Relaxed surfaces of Rh3Sn7 (Im-3m)

Miller indices refer to the conventional cell with roughly a = 9.3 Å. A slab's termination, or an adsorbate's site, needn't be the most stable one. Unless it was free, the lattice is the bulk crystal's, which may come from another functional.

A (111) slab (24 Rh and 56 Sn atoms), relaxed in RPBE:
80
Lattice="13.5575 0 0 6.7787 11.7411 0 0 0 25.3165" pbc="T T F"
Sn 0 0 7.322
Sn 13.557 5.466 7.875
Sn 11.513 9.008 7.875
Sn 15.602 9.008 7.875
Rh 2.383 1.376 8.319
Rh 11.174 1.376 8.319
Rh 6.779 8.989 8.319
Sn 5.054 0.799 8.56
Sn 8.504 0.799 8.56
Sn 3.219 3.977 8.56
Sn 10.339 3.977 8.56
Sn 4.944 6.965 8.56
Sn 8.614 6.965 8.56
Sn 13.557 2.62 8.979
Sn 9.048 10.431 8.979
Sn 18.067 10.431 8.979
Rh 11.284 6.515 9.14
Rh 15.831 6.515 9.14
Rh 13.557 10.453 9.14
Sn 6.779 3.914 9.401
Sn 13.557 7.827 9.864
Rh 6.779 1.186 10.805
Rh 4.416 5.278 10.805
Rh 9.141 5.278 10.805
Sn 2.229 1.287 10.942
Sn 11.328 1.287 10.942
Sn 6.779 9.167 10.942
Sn 11.88 4.875 11.25
Sn 15.235 4.875 11.25
Sn 10.162 7.851 11.25
Sn 16.953 7.851 11.25
Sn 11.839 10.756 11.25
Sn 15.276 10.756 11.25
Sn 4.681 2.703 11.656
Sn 8.876 2.703 11.656
Sn 6.779 6.336 11.656
Rh 13.557 2.687 11.849
Rh 9.106 10.398 11.849
Rh 18.009 10.398 11.849
Sn 0 0 12.628
Sn 13.557 7.827 12.688
Rh 13.557 5.14 13.468
Rh 11.23 9.171 13.468
Rh 15.885 9.171 13.468
Sn 6.779 1.492 13.661
Sn 4.681 5.125 13.661
Sn 8.876 5.125 13.661
Sn 11.88 2.953 14.066
Sn 15.235 2.953 14.066
Sn 8.497 8.812 14.066
Sn 18.618 8.812 14.066
Sn 10.175 11.717 14.066
Sn 16.94 11.717 14.066
Sn 11.328 6.54 14.374
Sn 15.787 6.54 14.374
Sn 13.557 10.402 14.374
Rh 4.416 2.55 14.512
Rh 9.141 2.55 14.512
Rh 6.779 6.642 14.512
Sn 0 0 15.452
Sn 6.779 3.914 15.915
Rh 2.274 1.313 16.176
Rh 11.284 1.313 16.176
Rh 6.779 9.116 16.176
Sn 13.557 5.207 16.338
Sn 11.288 9.138 16.338
Sn 15.827 9.138 16.338
Sn 4.944 0.862 16.757
Sn 8.614 0.862 16.757
Sn 3.219 3.85 16.757
Sn 10.339 3.85 16.757
Sn 5.054 7.028 16.757
Sn 8.504 7.028 16.757
Rh 11.174 6.452 16.997
Rh 15.941 6.452 16.997
Rh 13.557 10.579 16.997
Sn 13.557 2.361 17.441
Sn 8.824 10.561 17.441
Sn 18.291 10.561 17.441
Sn 13.557 7.827 17.994

A (111) slab with H added as an adsorbate (1 H, 24 Rh and 56 Sn atoms), relaxed in RPBE with the first 41 atoms held:
81
Lattice="13.5575 0 0 6.7787 11.7411 0 0 0 25.3165" pbc="T T F"
Sn 0 0 6.072
Sn 13.557 5.466 6.625
Sn 11.513 9.008 6.625
Sn 15.602 9.008 6.625
Rh 2.383 1.376 7.069
Rh 11.174 1.376 7.069
Rh 6.779 8.989 7.069
Sn 5.054 0.799 7.31
Sn 8.504 0.799 7.31
Sn 3.219 3.977 7.31
Sn 10.339 3.977 7.31
Sn 4.944 6.965 7.31
Sn 8.614 6.965 7.31
Sn 13.557 2.62 7.729
Sn 9.048 10.431 7.729
Sn 18.067 10.431 7.729
Rh 11.284 6.515 7.89
Rh 15.831 6.515 7.89
Rh 13.557 10.453 7.89
Sn 6.779 3.914 8.151
Sn 13.557 7.827 8.614
Rh 6.779 1.186 9.555
Rh 4.416 5.278 9.555
Rh 9.141 5.278 9.555
Sn 2.229 1.287 9.692
Sn 11.328 1.287 9.692
Sn 6.779 9.167 9.692
Sn 11.88 4.875 10
Sn 15.235 4.875 10
Sn 10.162 7.851 10
Sn 16.953 7.851 10
Sn 11.839 10.756 10
Sn 15.276 10.756 10
Sn 4.681 2.703 10.406
Sn 8.876 2.703 10.406
Sn 6.779 6.336 10.406
Rh 13.557 2.687 10.599
Rh 9.106 10.398 10.599
Rh 18.009 10.398 10.599
Sn 0 0 11.378
Sn 13.557 7.827 11.438
Rh 13.568 5.146 12.206
Rh 11.24 9.178 12.206
Rh 15.888 9.173 12.207
Sn 6.782 1.5 12.405
Sn 4.69 5.124 12.405
Sn 8.875 5.124 12.396
Sn 11.877 2.967 12.813
Sn 15.234 2.954 12.814
Sn 8.508 8.802 12.813
Sn 18.618 8.813 12.815
Sn 10.176 11.716 12.814
Sn 16.941 11.717 12.815
Sn 11.32 6.536 13.135
Sn 15.797 6.54 13.115
Sn 13.563 10.41 13.115
Rh 4.424 2.554 13.277
Rh 9.14 2.554 13.281
Rh 6.782 6.639 13.281
Sn 20.333 11.739 14.204
Sn 6.778 3.913 14.65
Rh 2.276 1.314 14.92
Rh 11.276 1.321 14.93
Rh 6.783 9.105 14.93
Sn 13.559 5.238 15.078
Sn 11.316 9.123 15.078
Sn 15.797 9.12 15.071
Sn 4.942 0.85 15.518
Sn 8.603 0.858 15.512
Sn 3.207 3.855 15.518
Sn 5.045 7.022 15.512
Sn 10.406 3.868 15.567
Sn 8.553 7.078 15.567
Rh 15.934 6.452 15.745
Rh 13.554 10.573 15.745
Rh 11.173 6.451 15.853
Sn 13.566 2.367 16.18
Sn 8.833 10.564 16.18
Sn 18.282 10.555 16.171
Sn 13.529 7.811 16.896
H 11.498 6.639 17.456

A (111) slab with H added as an adsorbate (1 H, 24 Rh and 56 Sn atoms), relaxed in RPBE with the first 41 atoms held:
81
Lattice="13.5575 0 0 6.7787 11.7411 0 0 0 25.3165" pbc="T T F"
Sn 0 0 6.072
Sn 13.557 5.466 6.625
Sn 11.513 9.008 6.625
Sn 15.602 9.008 6.625
Rh 2.383 1.376 7.069
Rh 11.174 1.376 7.069
Rh 6.779 8.989 7.069
Sn 5.054 0.799 7.31
Sn 8.504 0.799 7.31
Sn 3.219 3.977 7.31
Sn 10.339 3.977 7.31
Sn 4.944 6.965 7.31
Sn 8.614 6.965 7.31
Sn 13.557 2.62 7.729
Sn 9.048 10.431 7.729
Sn 18.067 10.431 7.729
Rh 11.284 6.515 7.89
Rh 15.831 6.515 7.89
Rh 13.557 10.453 7.89
Sn 6.779 3.914 8.151
Sn 13.557 7.827 8.614
Rh 6.779 1.186 9.555
Rh 4.416 5.278 9.555
Rh 9.141 5.278 9.555
Sn 2.229 1.287 9.692
Sn 11.328 1.287 9.692
Sn 6.779 9.167 9.692
Sn 11.88 4.875 10
Sn 15.235 4.875 10
Sn 10.162 7.851 10
Sn 16.953 7.851 10
Sn 11.839 10.756 10
Sn 15.276 10.756 10
Sn 4.681 2.703 10.406
Sn 8.876 2.703 10.406
Sn 6.779 6.336 10.406
Rh 13.557 2.687 10.599
Rh 9.106 10.398 10.599
Rh 18.009 10.398 10.599
Sn 0 0 11.378
Sn 13.557 7.827 11.438
Rh 13.558 5.14 12.213
Rh 11.23 9.171 12.213
Rh 15.903 9.181 12.254
Sn 6.771 1.491 12.401
Sn 4.677 5.118 12.401
Sn 8.875 5.124 12.407
Sn 10.138 -0.001 12.772
Sn 11.879 2.955 12.804
Sn 15.236 2.955 12.815
Sn 5.068 8.78 12.772
Sn 8.499 8.81 12.804
Sn 10.178 11.717 12.815
Sn 11.324 6.538 13.114
Sn 15.789 6.533 13.118
Sn 13.552 10.407 13.118
Rh 4.414 2.549 13.283
Rh 9.134 2.551 13.253
Rh 6.776 6.635 13.253
Sn 0.011 0.006 14.203
Sn 6.777 3.912 14.65
Rh 2.27 1.311 14.934
Rh 11.264 1.296 14.908
Rh 6.754 9.107 14.908
Sn 13.551 5.212 15.089
Sn 11.289 9.13 15.089
Sn 15.801 9.123 15.113
Sn 4.935 0.852 15.527
Sn 8.604 0.866 15.511
Sn 3.205 3.848 15.527
Sn 10.334 3.835 15.528
Sn 5.052 7.019 15.511
Sn 8.488 7.032 15.528
Rh 11.153 6.439 15.734
Rh 15.938 6.443 15.736
Rh 13.549 10.581 15.736
Sn 18.246 10.534 16.096
Sn 13.531 2.352 16.185
Sn 8.803 10.542 16.185
Sn 13.538 7.816 16.779
H 18.325 10.58 17.855

A (111) slab with CO added as an adsorbate (1 C, 1 O, 24 Rh and 56 Sn atoms), relaxed in RPBE with the first 41 atoms held:
82
Lattice="13.5575 0 0 6.7787 11.7411 0 0 0 25.3165" pbc="T T F"
Sn 0 0 6.072
Sn 13.557 5.466 6.625
Sn 11.513 9.008 6.625
Sn 15.602 9.008 6.625
Rh 2.383 1.376 7.069
Rh 11.174 1.376 7.069
Rh 6.779 8.989 7.069
Sn 5.054 0.799 7.31
Sn 8.504 0.799 7.31
Sn 3.219 3.977 7.31
Sn 10.339 3.977 7.31
Sn 4.944 6.965 7.31
Sn 8.614 6.965 7.31
Sn 13.557 2.62 7.729
Sn 9.048 10.431 7.729
Sn 18.067 10.431 7.729
Rh 11.284 6.515 7.89
Rh 15.831 6.515 7.89
Rh 13.557 10.453 7.89
Sn 6.779 3.914 8.151
Sn 13.557 7.827 8.614
Rh 6.779 1.186 9.555
Rh 4.416 5.278 9.555
Rh 9.141 5.278 9.555
Sn 2.229 1.287 9.692
Sn 11.328 1.287 9.692
Sn 6.779 9.167 9.692
Sn 11.88 4.875 10
Sn 15.235 4.875 10
Sn 10.162 7.851 10
Sn 16.953 7.851 10
Sn 11.839 10.756 10
Sn 15.276 10.756 10
Sn 4.681 2.703 10.406
Sn 8.876 2.703 10.406
Sn 6.779 6.336 10.406
Rh 13.557 2.687 10.599
Rh 9.106 10.398 10.599
Rh 18.009 10.398 10.599
Sn 0 0 11.378
Sn 13.557 7.827 11.438
Rh 13.554 5.151 12.216
Rh 11.225 9.174 12.197
Rh 15.874 9.169 12.216
Sn 6.778 1.499 12.407
Sn 4.653 5.141 12.394
Sn 8.869 5.122 12.407
Sn 11.881 2.956 12.815
Sn 15.23 2.972 12.816
Sn 8.49 8.81 12.804
Sn 18.599 8.807 12.816
Sn 10.172 11.725 12.804
Sn 16.938 11.715 12.814
Sn 11.324 6.538 13.108
Sn 13.557 10.407 13.107
Rh 4.415 2.55 13.249
Sn 15.776 6.547 13.215
Rh 6.778 6.643 13.25
Rh 9.138 2.552 13.272
Sn 0.002 -0.001 14.196
Sn 6.747 3.932 14.661
Rh 2.274 1.314 14.925
Rh 11.284 1.312 14.927
Rh 6.779 9.115 14.925
Sn 11.255 9.156 15.03
Sn 13.558 5.236 15.118
Sn 15.802 9.123 15.118
Sn 4.945 0.854 15.515
Sn 8.611 0.854 15.5
Sn 3.248 3.817 15.512
Sn 10.344 3.856 15.501
Sn 5.097 7.022 15.512
Sn 8.512 7.031 15.514
Rh 11.176 6.466 15.733
Rh 13.545 10.571 15.733
Rh 15.998 6.419 15.977
Sn 13.553 2.361 16.185
Sn 8.814 10.567 16.204
Sn 18.29 10.564 16.185
Sn 13.423 7.905 16.835
C 16.132 6.339 17.875
O 16.239 6.276 19.032
